Relaxed point defects in Sc2Zn3Ga3 (Pmmm)

Each is one defect in a periodic cell, named by the atoms that it adds and removes. Nearby atoms may have rearranged, and its site needn't be the most stable one. Unless it was free, the lattice is the bulk crystal's, which may come from another functional.

One interstitial Be atom (BeGa24Sc16Zn24), relaxed in r2SCAN with the lattice free:
65
Lattice="8.0843 0 8.0121 0 8.1724 -8.0121 -16.1685 16.3448 -16.0242" pbc="T T T"
Ga -14.141 20.458 -20.048
Sc -12.142 20.393 -18.024
Zn -10.098 22.465 -17.977
Be -14.141 18.379 -16.023
Zn -11.805 18.379 -16.023
Ga -10.086 20.455 -16.023
Zn -8.116 22.46 -16.023
Sc -8.075 16.33 -14.006
Sc -12.142 16.365 -14.021
Zn -10.069 18.379 -14.04
Sc -8.075 20.428 -14.006
Ga -10.098 12.261 -12.016
Ga -6.056 12.285 -11.997
Ga -12.113 14.293 -12.016
Ga -8.084 14.293 -12.016
Ga -10.098 16.324 -12.016
Ga -6.056 16.3 -12.036
Ga -8.124 18.379 -12.047
Zn -6.056 18.379 -10.313
Zn -10.069 10.207 -9.993
Zn -2.043 10.207 -9.993
Sc -8.075 12.255 -10.027
Sc -4.038 12.255 -10.027
Zn -6.056 14.28 -9.997
Zn -2.014 14.293 -9.965
Sc -8.055 16.365 -10.012
Sc -4.058 16.365 -10.012
Zn -6.056 10.207 -9.941
Zn -8.076 10.207 -8.01
Zn -4.037 10.207 -8.01
Zn -0.307 10.207 -8.01
Ga -6.056 12.246 -8.01
Ga -2.027 12.282 -8.01
Zn -3.996 14.288 -8.01
Zn -0.032 14.298 -8.01
Ga -6.056 16.019 -8.01
Ga -2.002 16.303 -8.01
Zn -6.056 10.207 -6.08
Zn -2.014 14.293 -6.056
Sc -4.038 8.158 -5.994
Sc 0.029 8.192 -6.009
Zn -2.043 10.207 -6.028
Sc 0.029 12.221 -6.009
Sc -4.038 12.255 -5.994
Zn -6.056 14.28 -6.024
Zn 2.028 10.207 -5.708
Ga -2.014 4.089 -4.004
Ga -4.028 6.12 -4.004
Ga 0 6.12 -4.004
Ga 2.028 8.128 -3.985
Ga -2.014 8.152 -4.004
Ga -3.989 10.207 -4.035
Ga -0.039 10.207 -3.974
Sc 0.029 4.049 -1.999
Zn 2.028 6.133 -1.985
Sc 0.009 8.158 -2.014
Sc 4.047 8.158 -2.014
Ga 2.028 4.395 0.002
Zn 4.088 6.126 0.002
Ga 6.057 8.131 0.002
Ga 2.028 8.167 0.002
Sc 4.026 4.049 2.003
Zn 2.028 6.133 1.988
Zn 6.07 6.12 1.956
Ga 4.095 2.034 4.038
